Relaxed point defects in Ta3Rb3W13S32 (P-6)

Each is one defect in a periodic cell, named by the atoms that it adds and removes. Nearby atoms may have rearranged, and its site needn't be the most stable one. Unless it was free, the lattice is the bulk crystal's, which may come from another functional.

One S vacancy (Rb6S63Ta6W26, charge -1, atomic moments summing to 0.9 μB), relaxed in r2SCAN+rVV10:
101
Lattice="6.4052 -11.0941 0 -6.4052 -11.0941 0 0 0 -17.0843" pbc="T T T"
W -4.802 -13.844 -17.08
W 1.51 -13.81 -17.07
W -1.618 -8.293 -17.073
W 1.536 -8.283 -17.052
W -0.036 -5.539 -17.057
W 3.143 -5.491 -17.052
W -0.012 -22.164 -17.038
W 1.587 -19.378 -17.034
W -0.024 -16.579 -17.044
W 3.154 -16.633 -17.045
Ta 4.761 -13.836 -17.049
W 3.13 -11.07 -17.046
Ta 4.767 -8.289 -17.031
S 0.019 -20.332 -15.478
S -1.644 -17.471 -15.49
S 1.562 -17.534 -15.484
S 3.097 -14.773 -15.505
S -3.216 -14.7 -15.516
S -0.104 -14.683 -15.524
S -4.773 -12.02 -15.503
S 1.458 -11.972 -15.527
S 4.758 -11.952 -15.482
S -3.178 -9.253 -15.502
S -0.083 -9.261 -15.519
S 3.105 -9.233 -15.484
S -1.637 -6.453 -15.508
S 1.556 -6.443 -15.497
S 0.017 -3.692 -15.514
Rb -1.578 -12.004 -13.55
Rb -1.617 -19.354 -12.829
Rb -1.598 -2.858 -12.835
S 0.048 -20.363 -10.107
S 1.609 -17.575 -10.109
S -1.593 -17.526 -10.1
S -3.192 -14.801 -10.106
S 0.008 -14.802 -10.114
S 3.17 -14.828 -10.106
S -4.818 -12.053 -10.12
S -1.561 -12.047 -10.111
S 1.61 -12.034 -10.111
S 4.807 -11.991 -10.109
S 0.004 -9.252 -10.108
S 3.166 -9.27 -10.107
S -3.184 -9.22 -10.124
S -1.587 -6.479 -10.106
S 1.61 -6.487 -10.101
S 0.047 -3.741 -10.105
W 0.03 -16.63 -8.552
W -1.585 -13.901 -8.554
W 1.584 -13.87 -8.554
Ta -3.195 -11.1 -8.555
W 0.029 -11.098 -8.556
W -4.785 -8.309 -8.554
W -1.58 -8.319 -8.557
W -3.198 -5.579 -8.552
Ta -1.594 -19.423 -8.546
W -4.777 -13.887 -8.55
W -6.392 -11.106 -8.549
W 3.188 -11.11 -8.55
W 1.59 -8.323 -8.549
W 0.012 -5.577 -8.547
W 3.195 -5.539 -8.548
Ta -1.593 -2.787 -8.548
S 0.05 -20.36 -6.984
S 1.608 -17.574 -6.997
S -1.59 -17.524 -6.996
S -3.188 -14.799 -6.995
S 0.008 -14.801 -6.994
S 3.166 -14.829 -6.997
S -4.822 -12.055 -6.985
S -1.551 -12.052 -7.001
S 1.606 -12.035 -6.997
S 4.804 -11.992 -6.986
S 0 -9.256 -7
S 3.165 -9.271 -6.988
S -3.182 -9.208 -6.995
S -1.59 -6.482 -6.998
S 1.61 -6.488 -6.994
S 0.044 -3.74 -6.986
Rb -3.126 -11.052 -4.253
Rb 4.722 -13.945 -4.221
Rb 4.726 -8.22 -4.213
S -3.248 -14.786 -1.573
S -0.035 -14.77 -1.554
S -1.571 -12.029 -1.627
S 1.572 -11.99 -1.553
S -0.03 -9.187 -1.569
S 0.009 -20.324 -1.505
S -1.635 -17.49 -1.502
S 1.554 -17.544 -1.504
S 3.111 -14.785 -1.514
S -4.849 -11.992 -1.548
S 4.765 -11.94 -1.516
S -3.236 -9.197 -1.538
S 3.126 -9.23 -1.51
S -1.645 -6.435 -1.525
S 1.566 -6.449 -1.519
S -0.009 -3.697 -1.532
W -1.681 -13.832 -0.062
W -0.068 -11.028 -0.063
Ta -3.141 -11.12 -0.019

One interstitial Ta atom (Rb6S64Ta7W26, charge +1, atomic moments summing to 2.6 μB), loosely relaxed in r2SCAN+rVV10:
103
Lattice="6.4052 -11.0941 0 -6.4052 -11.0941 0 0 0 -17.0843" pbc="T T T"
S 0.056 -20.321 -15.561
S -1.547 -17.474 -15.636
S 1.612 -17.527 -15.616
S -3.172 -14.778 -15.575
S 0.025 -14.775 -15.604
S 3.176 -14.802 -15.59
S -1.528 -12.015 -15.561
S 1.63 -12 -15.566
S 4.819 -11.966 -15.555
S -3.166 -9.165 -15.556
S 0.028 -9.204 -15.571
S 3.199 -9.22 -15.574
S -1.576 -6.429 -15.586
S 1.649 -6.434 -15.59
S 0.058 -3.706 -15.568
S -4.809 -12.024 -15.55
Rb -1.682 -19.266 -12.8
Rb -3.075 -11.072 -12.789
Rb -1.659 -2.91 -12.793
S 0.018 -20.366 -10.084
S 1.574 -17.578 -10.061
S -1.62 -17.532 -10.051
S -3.21 -14.819 -10.063
S -0.022 -14.821 -10.057
S 3.132 -14.843 -10.061
S -4.847 -12.07 -10.087
S -1.575 -12.077 -10.064
S 1.574 -12.058 -10.076
S 4.775 -12.008 -10.089
S -0.031 -9.268 -10.08
S 3.136 -9.281 -10.086
S -3.216 -9.216 -10.075
S -1.622 -6.486 -10.07
S 1.587 -6.493 -10.071
S 0.02 -3.754 -10.077
W 1.586 -19.408 -8.513
W -0.001 -16.645 -8.496
W -1.613 -13.92 -8.5
W 1.553 -13.884 -8.502
Ta 4.784 -13.893 -8.518
Ta -3.218 -11.114 -8.519
W 0.004 -11.11 -8.519
W 3.156 -11.127 -8.532
W 6.388 -11.115 -8.529
W -1.604 -8.325 -8.521
W 1.555 -8.333 -8.529
Ta 4.78 -8.342 -8.515
W -3.228 -5.59 -8.506
W -0.016 -5.591 -8.519
W 3.166 -5.554 -8.501
W 1.604 -2.81 -8.518
S 0.023 -20.381 -6.964
S 3.142 -14.839 -6.954
S -4.857 -12.067 -6.961
S -1.573 -12.062 -6.963
S 1.583 -12.04 -6.96
S 4.774 -11.995 -6.968
S -0.026 -9.265 -6.969
S 3.118 -9.292 -6.983
S -3.21 -9.216 -6.964
S -1.612 -6.493 -6.96
S 1.575 -6.507 -6.962
S 0.022 -3.756 -6.966
S 1.578 -17.585 -6.944
S -1.622 -17.548 -6.938
S -3.224 -14.814 -6.948
S -0.019 -14.822 -6.933
Rb -3.119 -11.073 -4.303
Rb 4.663 -8.576 -4.333
Rb -1.576 -2.85 -4.312
Ta 0.161 -16.493 -3.202
S 1.668 -17.596 -1.672
S -1.574 -17.506 -1.702
S 0.077 -20.353 -1.615
S 3.185 -14.78 -1.624
S -3.185 -14.739 -1.622
S 0.001 -14.668 -1.649
S -4.808 -12.017 -1.59
S -1.536 -11.993 -1.587
S 1.632 -11.97 -1.603
S 4.823 -11.953 -1.6
S -3.156 -9.185 -1.596
S 0.024 -9.213 -1.591
S 3.175 -9.242 -1.591
S -1.551 -6.447 -1.61
S 1.625 -6.449 -1.612
S 0.065 -3.698 -1.602
Ta -1.554 -19.396 -0.063
W -3.182 -16.578 -0.08
W 0.062 -16.577 -0.106
W 1.608 -13.818 -0.062
W -3.18 -5.537 -0.078
W 0.036 -5.536 -0.051
W -4.762 -13.855 -0.039
W -1.592 -13.851 -0.043
W -6.381 -11.073 -0.032
Ta -3.175 -11.063 -0.026
W 0.053 -11.054 -0.035
W 3.211 -11.073 -0.034
W -4.777 -8.295 -0.041
W -1.558 -8.274 -0.042
W 1.615 -8.275 -0.045
Ta -1.578 -2.752 -0.047

One interstitial Ta atom (Rb6S64Ta7W26, charge +3, atomic moments summing to 1.3 μB), loosely relaxed in r2SCAN+rVV10:
103
Lattice="6.4052 -11.0941 0 -6.4052 -11.0941 0 0 0 -17.0843" pbc="T T T"
S 0.046 -20.344 -15.657
S -4.825 -12.026 -15.657
S 4.814 -11.969 -15.658
S 1.612 -17.562 -15.621
S -1.586 -17.515 -15.614
S -3.198 -14.774 -15.621
S 0.012 -14.78 -15.605
S 3.179 -14.795 -15.615
S -1.556 -12.029 -15.612
S 1.622 -12.005 -15.619
S 3.183 -9.261 -15.615
S -3.198 -9.192 -15.613
S 0.01 -9.233 -15.602
S -1.588 -6.455 -15.605
S 1.614 -6.46 -15.606
S 0.052 -3.697 -15.616
Rb -3.078 -11.088 -12.726
Rb 4.737 -8.221 -12.727
Rb -1.655 -2.884 -12.725
S 0.033 -20.371 -10.008
S 1.593 -17.588 -10.025
S -1.6 -17.529 -10.02
S -3.214 -14.796 -10.025
S -0.006 -14.805 -10.044
S 3.152 -14.823 -10.022
S -4.845 -12.051 -10.01
S -1.567 -12.06 -10.022
S 1.606 -12.03 -10.028
S 4.797 -11.988 -10.009
S -0.008 -9.262 -10.039
S 3.166 -9.284 -10.023
S -3.215 -9.217 -10.021
S -1.609 -6.48 -10.037
S 1.6 -6.483 -10.037
S 0.035 -3.723 -10.022
W 0.024 -16.625 -8.478
W -1.597 -13.915 -8.477
W 1.559 -13.867 -8.479
Ta 4.798 -13.874 -8.455
Ta -3.209 -11.108 -8.455
W 0.02 -11.107 -8.479
W -1.595 -8.324 -8.489
W 1.586 -8.325 -8.49
Ta 4.803 -8.333 -8.455
W -3.221 -5.578 -8.479
W -0.005 -5.569 -8.489
W 3.187 -5.534 -8.479
W 1.594 -19.406 -8.447
W -4.791 -13.884 -8.449
W 3.18 -11.116 -8.449
W -0.004 -0.01 -8.431
S 0.007 -9.247 -6.951
S 1.581 -6.479 -6.951
S 0.02 -20.366 -6.865
S 1.593 -17.564 -6.911
S -1.582 -17.515 -6.934
S -3.195 -14.808 -6.911
S -0.005 -14.805 -6.916
S 3.131 -14.815 -6.933
S -1.563 -12.082 -6.931
S -4.833 -12.045 -6.866
S 1.585 -12.041 -6.911
S 4.797 -12.003 -6.867
S 3.154 -9.276 -6.909
S -3.201 -9.212 -6.907
S -1.603 -6.498 -6.95
S 0.033 -3.737 -6.909
Rb -1.525 -10.294 -4.351
Rb 3.275 -7.28 -4.351
Rb -1.738 -4.62 -4.352
Ta -6.394 -11.085 -3.224
S 0.036 -20.3 -1.711
S -4.778 -12.036 -1.712
S 1.586 -12.018 -1.65
S 4.781 -11.999 -1.712
S -3.167 -9.18 -1.663
S 3.157 -9.24 -1.663
S 0.047 -3.728 -1.666
S -1.577 -17.489 -1.636
S 1.617 -17.525 -1.649
S -3.168 -14.798 -1.65
S 0.011 -14.781 -1.643
S 3.152 -14.801 -1.636
S -1.538 -12.049 -1.633
S 0.017 -9.223 -1.615
S -1.584 -6.469 -1.614
S 1.602 -6.458 -1.614
W -3.202 -16.613 -0.08
W 0.036 -16.608 -0.084
W -4.78 -13.879 -0.121
W -1.584 -13.885 -0.083
W 1.584 -13.843 -0.084
W -6.393 -11.08 -0.14
Ta -3.171 -11.064 -0.104
W 0.032 -11.077 -0.078
W 3.185 -11.077 -0.12
W -4.774 -8.283 -0.119
W -1.577 -8.299 -0.072
W 1.601 -8.301 -0.073
Ta 4.793 -8.299 -0.105
W -3.196 -5.55 -0.08
W 0.013 -5.544 -0.074
Ta -1.585 -2.783 -0.106

One interstitial Ta atom (Rb6S64Ta7W26, charge -1, atomic moments summing to 2.5 μB), loosely relaxed in r2SCAN+rVV10:
103
Lattice="6.4052 -11.0941 0 -6.4052 -11.0941 0 0 0 -17.0843" pbc="T T T"
W -1.617 -13.884 -17.074
S 0.055 -20.309 -15.555
S -1.551 -17.471 -15.599
S 1.613 -17.531 -15.591
S 0.025 -14.787 -15.585
S 3.17 -14.792 -15.557
S 3.195 -9.22 -15.557
S 1.644 -6.437 -15.55
S -3.191 -14.753 -15.514
S -4.818 -12.014 -15.531
S -1.522 -12.019 -15.537
S 1.628 -12 -15.545
S 4.817 -11.952 -15.535
S -3.169 -9.163 -15.537
S 0.025 -9.21 -15.543
S -1.568 -6.438 -15.541
S 0.056 -3.702 -15.537
Rb -1.657 -19.268 -12.861
Rb -3.08 -11.073 -12.847
Rb -1.658 -2.884 -12.847
S 0.019 -20.368 -10.107
S 1.573 -17.58 -10.092
S -1.616 -17.533 -10.082
S -3.212 -14.817 -10.093
S -0.02 -14.823 -10.093
S 3.135 -14.843 -10.093
S -4.847 -12.068 -10.11
S -1.575 -12.073 -10.094
S 1.579 -12.054 -10.103
S 4.778 -12.007 -10.112
S -0.028 -9.266 -10.103
S 3.141 -9.279 -10.111
S -3.214 -9.218 -10.1
S -1.62 -6.486 -10.095
S 1.587 -6.492 -10.096
S 0.019 -3.752 -10.103
W 3.161 -11.125 -8.554
W 1.56 -8.333 -8.552
W 1.587 -19.408 -8.54
W 3.174 -16.686 -8.535
W 0.002 -16.643 -8.522
W -1.61 -13.92 -8.535
W 1.551 -13.885 -8.536
Ta 4.784 -13.893 -8.546
Ta -3.218 -11.115 -8.544
W 0.005 -11.109 -8.546
W 6.388 -11.116 -8.549
W -1.604 -8.326 -8.544
Ta 4.784 -8.339 -8.54
W -0.015 -5.588 -8.543
W 3.17 -5.552 -8.532
W 1.603 -2.81 -8.543
S 0.022 -20.378 -6.983
S 1.579 -17.585 -6.967
S -1.62 -17.545 -6.966
S -3.218 -14.812 -6.976
S -0.018 -14.818 -6.961
S 3.14 -14.839 -6.985
S -4.852 -12.066 -6.981
S -1.573 -12.064 -6.989
S 1.583 -12.043 -6.987
S 4.775 -12.001 -6.986
S -0.023 -9.265 -6.993
S 3.126 -9.289 -7.001
S -3.209 -9.221 -6.984
S -1.614 -6.491 -6.986
S 1.58 -6.503 -6.988
S 0.018 -3.751 -6.986
Rb -3.088 -11.101 -4.253
Rb 4.656 -8.521 -4.293
Rb -1.652 -2.91 -4.263
Ta 0.144 -16.544 -3.125
S 1.696 -17.585 -1.677
S -1.557 -17.498 -1.701
S 0.014 -14.675 -1.734
S 0.071 -20.335 -1.6
S 3.185 -14.791 -1.577
S -3.18 -14.745 -1.597
S -4.808 -12.018 -1.569
S 1.628 -11.979 -1.582
S 4.82 -11.956 -1.584
S -3.148 -9.191 -1.577
S 0.021 -9.212 -1.566
S 3.165 -9.239 -1.574
S -1.551 -6.445 -1.578
S 1.644 -6.434 -1.561
S 0.063 -3.701 -1.571
S -1.538 -12.023 -1.546
Ta -1.569 -19.376 -0.052
W 0.061 -16.593 -0.076
W -3.178 -16.543 -0.009
W -4.763 -13.855 -0.011
W 1.603 -13.823 -0.035
W -6.386 -11.063 -0.018
Ta -3.174 -11.066 -0.001
W 0.055 -11.056 -0.013
W 3.206 -11.073 -0.017
W -4.768 -8.284 -0.035
W -1.557 -8.274 -0.014
W 1.61 -8.278 -0.017
W -3.164 -5.542 -0.025
W 0.032 -5.539 -0.012
Ta -1.579 -2.749 -0.016

One interstitial Ta atom (Rb6S64Ta7W26, charge -3), loosely relaxed in r2SCAN+rVV10:
103
Lattice="6.4052 -11.0941 0 -6.4052 -11.0941 0 0 0 -17.0843" pbc="T T T"
S -0.008 -20.261 -15.563
S 1.587 -17.479 -15.562
S -1.619 -17.443 -15.562
S -3.221 -14.701 -15.553
S -0.017 -14.718 -15.555
S 3.144 -14.744 -15.57
S -4.859 -11.956 -15.558
S -1.574 -11.964 -15.551
S 4.755 -11.889 -15.554
S -0.014 -9.161 -15.597
S 3.092 -9.173 -15.6
S -3.213 -9.117 -15.551
S -1.606 -6.398 -15.569
S 1.593 -6.379 -15.57
S 0.018 -3.654 -15.576
S 1.579 -11.966 -15.539
Rb 4.637 -8.241 -12.872
Rb -1.621 -2.887 -12.862
Rb -3.075 -11.06 -12.848
S 0.059 -20.425 -10.097
S -1.586 -17.593 -10.077
S 1.628 -17.641 -10.094
S -3.172 -14.876 -10.093
S 0.027 -14.876 -10.09
S 3.189 -14.905 -10.086
S -4.795 -12.129 -10.097
S -1.508 -12.115 -10.07
S 1.616 -12.102 -10.07
S 4.815 -12.068 -10.09
S -3.142 -9.275 -10.075
S 0.036 -9.311 -10.113
S 3.172 -9.341 -10.077
S -1.556 -6.564 -10.059
S 1.627 -6.583 -10.071
S 0.064 -3.826 -10.08
W 0.051 -16.704 -8.534
W -1.566 -13.991 -8.528
W 1.601 -13.957 -8.528
Ta -3.163 -11.176 -8.526
W 3.206 -11.183 -8.518
W 0.063 -11.1 -8.509
W -4.768 -8.366 -8.536
W -1.504 -8.413 -8.505
W 1.582 -8.417 -8.497
Ta 4.817 -8.396 -8.526
W -3.187 -5.652 -8.525
W 0.051 -5.662 -8.507
W 3.197 -5.603 -8.521
Ta -1.577 -2.866 -8.526
W 1.654 -2.872 -8.526
W 0.031 -0.083 -8.538
S 0.071 -20.434 -6.983
S -1.578 -17.586 -6.98
S 1.621 -17.646 -6.969
S -3.172 -14.866 -6.952
S 0.027 -14.882 -6.969
S 3.186 -14.905 -6.967
S -4.801 -12.124 -6.967
S -1.52 -12.128 -6.972
S 1.63 -12.115 -6.956
S 4.83 -12.064 -6.97
S -3.164 -9.279 -6.971
S -1.564 -6.555 -6.953
S 0.067 -3.808 -6.96
S 0.045 -9.306 -6.876
S 3.191 -9.343 -6.938
S 1.631 -6.578 -6.923
Rb -1.425 -19.311 -4.274
Rb -2.995 -11.043 -4.254
Rb -1.634 -2.848 -4.253
Ta 1.393 -8.176 -3.158
S -0.114 -9.223 -1.815
S 3.072 -9.132 -1.71
S 1.581 -6.386 -1.719
S 0.01 -20.265 -1.583
S 1.579 -17.485 -1.592
S -1.63 -17.422 -1.603
S -3.211 -14.701 -1.596
S -0.024 -14.715 -1.591
S 3.137 -14.74 -1.59
S -4.853 -11.957 -1.591
S -1.561 -11.973 -1.572
S 1.566 -11.955 -1.627
S 4.748 -11.886 -1.604
S -3.234 -9.121 -1.606
S -1.611 -6.407 -1.621
S 0.014 -3.647 -1.588
W -1.609 -8.248 -0.061
Ta 4.744 -8.216 -0.053
W -0.008 -5.516 -0.054
W -0.035 -22.099 -0.034
W 1.583 -19.308 -0.026
W 3.186 -16.59 -0.042
W -3.226 -16.537 -0.029
W 0 -16.544 -0.035
W -4.798 -13.799 -0.035
W -1.612 -13.815 -0.022
W 1.551 -13.783 -0.036
Ta 4.775 -13.779 -0.036
Ta -3.209 -11.002 -0.03
W 0.033 -11.033 -0.019
W 3.094 -11.044 -0.035
W 1.528 -8.173 -0.044

One interstitial Ta atom (Rb6S64Ta7W26, charge +2, atomic moments summing to 2 μB), loosely relaxed in r2SCAN+rVV10:
103
Lattice="6.4052 -11.0941 0 -6.4052 -11.0941 0 0 0 -17.0843" pbc="T T T"
S -4.844 -12.017 -15.655
S 4.826 -11.963 -15.655
S 0.046 -20.352 -15.644
S 1.612 -17.562 -15.604
S -1.586 -17.51 -15.599
S -3.2 -14.771 -15.601
S 0.013 -14.777 -15.594
S 3.183 -14.794 -15.603
S -1.562 -12.027 -15.607
S 1.625 -12.005 -15.61
S 3.179 -9.267 -15.602
S -3.195 -9.202 -15.604
S 0.009 -9.236 -15.594
S -1.589 -6.461 -15.591
S 1.616 -6.465 -15.591
S 0.05 -3.706 -15.598
Rb -3.087 -11.093 -12.757
Rb 4.739 -8.226 -12.755
Rb -1.65 -2.878 -12.754
S -0.005 -14.805 -10.052
S 0.033 -20.369 -10.023
S 1.594 -17.585 -10.035
S -1.6 -17.53 -10.031
S -3.212 -14.798 -10.035
S 3.154 -14.823 -10.034
S -4.843 -12.053 -10.024
S -1.566 -12.059 -10.034
S 1.605 -12.03 -10.038
S 4.797 -11.99 -10.023
S -0.006 -9.26 -10.045
S 3.165 -9.282 -10.034
S -3.212 -9.216 -10.033
S -1.606 -6.48 -10.043
S 1.6 -6.483 -10.043
S 0.035 -3.726 -10.033
W 1.595 -19.405 -8.46
W 0.024 -16.627 -8.487
W -4.789 -13.885 -8.462
W -1.598 -13.914 -8.487
W 1.562 -13.866 -8.488
Ta -3.208 -11.108 -8.468
W 0.02 -11.106 -8.488
W 3.181 -11.116 -8.462
W -1.594 -8.325 -8.495
W 1.587 -8.325 -8.495
Ta 4.802 -8.333 -8.466
W -3.219 -5.577 -8.486
W -0.004 -5.569 -8.494
W 3.187 -5.537 -8.486
Ta -1.606 -2.782 -8.468
W -0.003 -0.01 -8.448
S 0.006 -9.249 -6.954
S -1.603 -6.496 -6.953
S 1.585 -6.48 -6.953
S 0.022 -20.368 -6.878
S 1.594 -17.566 -6.921
S -1.583 -17.518 -6.94
S -3.195 -14.808 -6.921
S -0.004 -14.804 -6.925
S 3.136 -14.814 -6.939
S -1.564 -12.079 -6.939
S -4.833 -12.045 -6.88
S 1.588 -12.039 -6.92
S 4.798 -12.002 -6.88
S 3.156 -9.278 -6.917
S -3.203 -9.213 -6.917
S 0.034 -3.735 -6.917
Rb -1.562 -10.299 -4.33
Rb 3.304 -7.316 -4.328
Rb -1.728 -4.602 -4.328
Ta -0.019 -22.077 -3.263
S -4.771 -12.054 -1.752
S 0.028 -20.281 -1.678
S 4.773 -12.015 -1.729
S -3.172 -9.182 -1.655
S 3.159 -9.242 -1.652
S 0.054 -3.735 -1.651
S -1.58 -17.487 -1.619
S 1.619 -17.528 -1.633
S -3.176 -14.794 -1.638
S 0.012 -14.781 -1.628
S 3.162 -14.801 -1.619
S -1.542 -12.05 -1.625
S 1.588 -12.018 -1.641
S 0.017 -9.223 -1.606
S -1.583 -6.47 -1.603
S 1.604 -6.459 -1.603
W 0.009 -22.167 -0.151
W -3.204 -16.609 -0.064
W 0.038 -16.607 -0.069
W -4.78 -13.879 -0.097
W -1.588 -13.885 -0.071
W 1.587 -13.843 -0.073
Ta -3.187 -11.072 -0.102
W 0.031 -11.078 -0.07
W 3.191 -11.082 -0.113
W -4.769 -8.286 -0.099
W -1.578 -8.302 -0.062
W 1.602 -8.303 -0.061
Ta 4.788 -8.299 -0.086
W -3.195 -5.552 -0.064
W 0.013 -5.553 -0.059
Ta -1.569 -2.783 -0.087

One interstitial Ta atom (Rb6S64Ta7W26, charge -2, atomic moments summing to 3.2 μB), relaxed in r2SCAN+rVV10:
103
Lattice="6.4052 -11.0941 0 -6.4052 -11.0941 0 0 0 -17.0843" pbc="T T T"
W 0.036 -11.057 -17.082
S -1.646 -17.481 -15.568
S -0.018 -9.176 -15.598
S 3.068 -9.193 -15.617
S 1.564 -6.458 -15.609
S -1.628 -6.427 -15.556
S -0.026 -20.293 -15.549
S 1.56 -17.514 -15.541
S -3.239 -14.752 -15.535
S -0.038 -14.756 -15.534
S 3.12 -14.78 -15.543
S -4.87 -11.991 -15.531
S -1.576 -11.995 -15.542
S 1.565 -12 -15.521
S 4.742 -11.922 -15.529
S -3.222 -9.146 -15.543
S 0.005 -3.691 -15.547
Rb -3.086 -11.065 -12.853
Rb 4.622 -8.242 -12.883
Rb -1.638 -2.872 -12.854
S 0.072 -20.396 -10.112
S -1.569 -17.564 -10.091
S 1.642 -17.61 -10.102
S 3.199 -14.872 -10.091
S -3.159 -14.846 -10.096
S 0.04 -14.839 -10.102
S -4.787 -12.098 -10.106
S -1.508 -12.088 -10.09
S 1.641 -12.07 -10.088
S 4.829 -12.033 -10.099
S 0.045 -9.288 -10.085
S 3.19 -9.308 -10.089
S -3.138 -9.245 -10.093
S -1.546 -6.523 -10.083
S 1.637 -6.54 -10.088
S 0.075 -3.788 -10.093
Ta -1.568 -19.462 -8.538
W 0.064 -16.667 -8.547
W -4.743 -13.933 -8.537
W -1.552 -13.946 -8.54
W 1.613 -13.912 -8.538
W -6.362 -11.145 -8.548
Ta -3.154 -11.143 -8.539
W 0.071 -11.124 -8.527
W 3.219 -11.146 -8.53
W -1.528 -8.356 -8.524
W 1.623 -8.362 -8.513
W -4.757 -8.342 -8.548
W -3.166 -5.624 -8.537
W 0.053 -5.625 -8.525
W 3.211 -5.583 -8.535
Ta -1.563 -2.831 -8.536
S 0.086 -20.405 -6.992
S -1.562 -17.556 -6.995
S 1.635 -17.615 -6.984
S 3.196 -14.872 -6.983
S -3.158 -14.84 -6.976
S 0.039 -14.845 -6.979
S -4.79 -12.094 -6.978
S -1.516 -12.096 -6.982
S 1.645 -12.078 -6.968
S 4.841 -12.03 -6.979
S 3.207 -9.306 -6.952
S -3.154 -9.247 -6.982
S -1.552 -6.519 -6.967
S 0.077 -3.777 -6.971
S 0.046 -9.288 -6.945
S 1.642 -6.535 -6.948
Rb -1.336 -19.266 -4.286
Rb 4.749 -13.933 -4.246
Rb -3.015 -11.06 -4.241
Ta 1.474 -8.225 -3.109
S -0.145 -9.242 -1.767
S 3.167 -9.229 -1.771
S 1.558 -6.329 -1.707
S 0.014 -20.313 -1.573
S -1.636 -17.451 -1.595
S 1.559 -17.517 -1.577
S 3.118 -14.771 -1.567
S -3.229 -14.717 -1.585
S -0.039 -14.746 -1.574
S -4.866 -11.991 -1.572
S 1.563 -11.997 -1.604
S 4.744 -11.933 -1.571
S -3.248 -9.155 -1.576
S -1.641 -6.415 -1.602
S -0.006 -3.658 -1.572
S -1.572 -12.006 -1.544
Ta 4.744 -8.262 -0.058
W 1.516 -8.249 -0.111
W 1.566 -19.34 -0.01
W -3.246 -16.562 -0.035
W -0.016 -16.576 -0.021
W 3.16 -16.62 -0.021
W -1.632 -13.856 -0.004
W -4.816 -13.831 -0.015
W 1.533 -13.821 -0.013
Ta 4.76 -13.818 -0.007
W 3.096 -11.081 -0.012
Ta -3.226 -11.041 -0.01
W 6.361 -11.045 -0.012
W -1.625 -8.247 -0.042
W -0.048 -5.518 -0.036

One interstitial W atom (Rb6S64Ta6W27, charge +2), relaxed in r2SCAN+rVV10:
103
Lattice="6.4052 -11.0941 0 -6.4052 -11.0941 0 0 0 -17.0843" pbc="T T T"
S -0.016 -20.379 -15.568
S 1.539 -17.597 -15.555
S -1.652 -17.535 -15.563
S -3.259 -14.804 -15.558
S 3.097 -14.837 -15.555
S -4.89 -12.058 -15.567
S -1.616 -12.065 -15.572
S 1.547 -12.038 -15.557
S 4.744 -11.999 -15.566
S -0.064 -9.266 -15.558
S 3.11 -9.29 -15.556
S -3.259 -9.221 -15.571
S -0.012 -3.739 -15.558
S -0.059 -14.811 -15.543
S -1.658 -6.492 -15.548
S 1.55 -6.494 -15.548
Rb -3.073 -11.077 -12.871
Rb 4.716 -8.229 -12.875
Rb -1.665 -2.903 -12.872
S 0.1 -20.339 -10.056
S 3.222 -9.283 -10.052
S -3.133 -9.209 -10.051
S 1.66 -17.569 -10.042
S -1.535 -17.521 -10.046
S -3.137 -14.798 -10.036
S 0.062 -14.799 -10.043
S 3.219 -14.822 -10.035
S -4.749 -12.065 -10.046
S -1.492 -12.058 -10.041
S 1.666 -12.034 -10.033
S 4.844 -12.002 -10.042
S 0.057 -9.256 -10.042
S -1.537 -6.478 -10.047
S 1.663 -6.484 -10.044
S 0.096 -3.727 -10.049
Ta -1.562 -19.416 -8.49
W -3.151 -16.634 -8.491
W 0.085 -16.629 -8.484
W -4.731 -13.902 -8.466
W -1.533 -13.905 -8.481
W 1.634 -13.868 -8.481
W -6.337 -11.098 -8.528
Ta -3.122 -11.089 -8.481
W 0.084 -11.1 -8.485
W 3.243 -11.099 -8.461
W -4.724 -8.303 -8.475
W -1.527 -8.313 -8.489
W 1.653 -8.326 -8.494
W -3.145 -5.579 -8.491
W 0.058 -5.567 -8.494
Ta -1.533 -2.798 -8.473
S 1.652 -6.48 -6.958
S 0.081 -20.355 -6.935
S 1.665 -17.56 -6.927
S -1.531 -17.524 -6.937
S -3.128 -14.815 -6.923
S 0.06 -14.805 -6.921
S 3.207 -14.837 -6.942
S -1.495 -12.064 -6.932
S -4.76 -12.034 -6.92
S 1.653 -12.037 -6.918
S 4.889 -11.987 -6.907
S 3.223 -9.265 -6.917
S -3.132 -9.205 -6.92
S 0.067 -9.245 -6.946
S -1.536 -6.476 -6.937
S 0.097 -3.746 -6.913
W -6.31 -11.069 -5.526
Rb -1.562 -10.269 -4.198
Rb 3.269 -7.312 -4.197
Rb -1.744 -3.172 -4.176
S -0.032 -20.373 -1.625
S 1.542 -17.575 -1.587
S -1.636 -17.527 -1.567
S -3.25 -14.816 -1.589
S -0.055 -14.814 -1.587
S 3.081 -14.846 -1.559
S -4.888 -12.056 -1.628
S -1.617 -12.083 -1.582
S 1.541 -12.05 -1.591
S 4.743 -12.011 -1.612
S 3.106 -9.284 -1.59
S -3.256 -9.218 -1.6
S -0.043 -9.25 -1.56
S -1.657 -6.48 -1.576
S 1.534 -6.489 -1.557
S -0.014 -3.757 -1.577
W 6.352 -11.113 -0.057
W 1.541 -19.413 -0.049
W 3.136 -16.688 -0.018
W -0.027 -16.635 -0.022
W -1.649 -13.92 -0.029
W 1.509 -13.877 -0.021
Ta 4.745 -13.891 -0.032
Ta -3.26 -11.113 -0.049
W -0.032 -11.112 -0.031
W 3.126 -11.124 -0.041
W -1.647 -8.32 -0.029
W 1.537 -8.332 -0.015
Ta 4.751 -8.341 -0.039
W -0.058 -5.585 -0.013
W 3.134 -5.544 -0.022
W 1.567 -2.798 -0.043
